Relaxed structures from a DFT study of CH2C(C)CH2 adsorbed on Al-terminated θ-CuAl2(001)

They can include metastable forms and reference structures, such as a clean host or a free molecule. Learned potentials proposed many of the starting structures, and made any amorphous part.

A slab (Al64C4Cu24H4), relaxed in rev-vdW-DF2 with the first 48 atoms held:
96
Lattice="12.0884 0 0 0 12.0884 0 0 0 22.5" pbc="T T F"
Al 3.979 0.957 6
Al 10.023 0.957 6
Al 0.957 2.065 6
Al 7.001 2.065 6
Al 5.088 3.979 6
Al 11.132 3.979 6
Al 2.065 5.088 6
Al 8.11 5.088 6
Al 3.979 7.001 6
Al 10.023 7.001 6
Al 0.957 8.11 6
Al 7.001 8.11 6
Al 5.088 10.023 6
Al 11.132 10.023 6
Al 2.065 11.132 6
Al 8.11 11.132 6
Cu 0 0 7.218
Cu 6.044 0 7.218
Cu 3.022 3.022 7.218
Cu 9.066 3.022 7.218
Cu 0 6.044 7.218
Cu 6.044 6.044 7.218
Cu 3.022 9.066 7.218
Cu 9.066 9.066 7.218
Al 2.065 0.957 8.435
Al 8.11 0.957 8.435
Al 5.088 2.065 8.435
Al 11.132 2.065 8.435
Al 0.957 3.979 8.435
Al 7.001 3.979 8.435
Al 3.979 5.088 8.435
Al 10.023 5.088 8.435
Al 2.065 7.001 8.435
Al 8.11 7.001 8.435
Al 5.088 8.11 8.435
Al 11.132 8.11 8.435
Al 0.957 10.023 8.435
Al 7.001 10.023 8.435
Al 3.979 11.132 8.435
Al 10.023 11.132 8.435
Cu 0 0 9.653
Cu 6.044 0 9.653
Cu 3.022 3.022 9.653
Cu 9.066 3.022 9.653
Cu 0 6.044 9.653
Cu 6.044 6.044 9.653
Cu 3.022 9.066 9.653
Cu 9.066 9.066 9.653
Al 3.987 0.961 10.783
Al 9.996 0.976 10.8
Al 0.919 2.081 10.79
Al 11.119 3.971 10.815
Al 2.095 5.091 10.769
Al 8.108 5.083 10.821
Al 4 6.985 10.781
Al 10.029 7 10.789
Al 6.992 8.132 10.805
Al 5.101 10.024 10.817
Al 11.142 10.023 10.844
Al 2.076 11.136 10.82
Al 8.113 11.173 10.795
Al 6.987 2.075 10.921
Al 5.08 3.976 10.851
Al 0.972 8.103 10.874
Cu 6.06 0.037 12.139
Cu 2.993 3.027 12.075
Cu 0.103 6.045 12.147
Cu 6.069 6.042 12.123
Cu 9.088 9.124 12.113
Cu 12.061 12.085 12.128
Cu 8.984 3.055 12.166
Cu 3.026 9.003 12.162
Al 9.821 11.355 13.047
Al 2.046 0.935 13.078
Al 11.067 2.06 13.141
Al 0.887 3.889 13.079
Al 10.064 5.171 13.087
Al 2.482 6.61 13.069
Al 8.19 7.04 13.073
Al 11.144 8.109 13.124
Al 5.165 8.154 13.103
Al 0.908 9.973 13.115
Al 7.009 10.041 13.115
Al 3.932 11.13 13.092
Al 4.761 1.782 13.297
Al 7.181 4.257 13.424
Al 7.958 1.134 13.52
Al 4.372 4.651 13.521
C 5.481 3.224 14.395
C 6.634 3.07 15.225
C 7.269 1.743 15.382
C 7.404 4.256 15.519
H 6.53 0.967 15.635
H 6.834 5.155 15.779
H 8.356 4.151 16.046
H 8.089 1.735 16.113

A slab (Al64C4Cu24H4), relaxed in rev-vdW-DF2 with the first 48 atoms held:
96
Lattice="12.0884 0 0 0 12.0884 0 0 0 22.5" pbc="T T F"
Al 3.979 0.957 6
Al 10.023 0.957 6
Al 0.957 2.065 6
Al 7.001 2.065 6
Al 5.088 3.979 6
Al 11.132 3.979 6
Al 2.065 5.088 6
Al 8.11 5.088 6
Al 3.979 7.001 6
Al 10.023 7.001 6
Al 0.957 8.11 6
Al 7.001 8.11 6
Al 5.088 10.023 6
Al 11.132 10.023 6
Al 2.065 11.132 6
Al 8.11 11.132 6
Cu 0 0 7.218
Cu 6.044 0 7.218
Cu 3.022 3.022 7.218
Cu 9.066 3.022 7.218
Cu 0 6.044 7.218
Cu 6.044 6.044 7.218
Cu 3.022 9.066 7.218
Cu 9.066 9.066 7.218
Al 2.065 0.957 8.435
Al 8.11 0.957 8.435
Al 5.088 2.065 8.435
Al 11.132 2.065 8.435
Al 0.957 3.979 8.435
Al 7.001 3.979 8.435
Al 3.979 5.088 8.435
Al 10.023 5.088 8.435
Al 2.065 7.001 8.435
Al 8.11 7.001 8.435
Al 5.088 8.11 8.435
Al 11.132 8.11 8.435
Al 0.957 10.023 8.435
Al 7.001 10.023 8.435
Al 3.979 11.132 8.435
Al 10.023 11.132 8.435
Cu 0 0 9.653
Cu 6.044 0 9.653
Cu 3.022 3.022 9.653
Cu 9.066 3.022 9.653
Cu 0 6.044 9.653
Cu 6.044 6.044 9.653
Cu 3.022 9.066 9.653
Cu 9.066 9.066 9.653
Al 3.967 0.937 10.789
Al 10.01 0.934 10.825
Al 6.985 2.043 10.833
Al 0.95 2.091 10.798
Al 5.094 3.953 10.807
Al 11.13 3.981 10.837
Al 2.093 5.127 10.773
Al 8.114 5.09 10.827
Al 10.008 7.009 10.825
Al 6.986 8.115 10.755
Al 5.07 10.007 10.842
Al 11.168 10.006 10.766
Al 2.07 11.123 10.839
Al 8.102 11.124 10.827
Al 3.992 7.012 10.89
Al 0.984 8.094 10.89
Cu 0.038 0.016 12.125
Cu 3.026 3.039 12.084
Cu 9.061 3.004 12.143
Cu 6.052 5.98 12.116
Cu 12.03 6.064 12.135
Cu 3.046 8.985 12.12
Cu 9.071 9.08 12.1
Cu 6.013 12.019 12.17
Al 3.888 5.137 13.041
Al 11.203 8.28 13.036
Al 6.888 9.834 12.999
Al 8.182 0.85 13.091
Al 2.111 1.015 13.077
Al 11.211 2.143 13.083
Al 6.899 3.826 13.077
Al 0.972 4.011 13.112
Al 9.883 5.184 13.09
Al 8.037 7.068 13.147
Al 10.077 11.11 13.127
Al 5.001 1.986 13.169
Al 0.968 10.164 13.328
Al 3.941 11.191 13.314
Al 1.913 6.87 13.38
Al 5.104 7.866 13.41
C 2.782 9.766 14.075
C 3.033 8.662 14.967
C 1.977 7.717 15.281
C 4.394 8.291 15.325
H 0.985 8.163 15.416
H 5.035 9.143 15.576
H 2.212 6.976 16.053
H 4.488 7.482 16.059
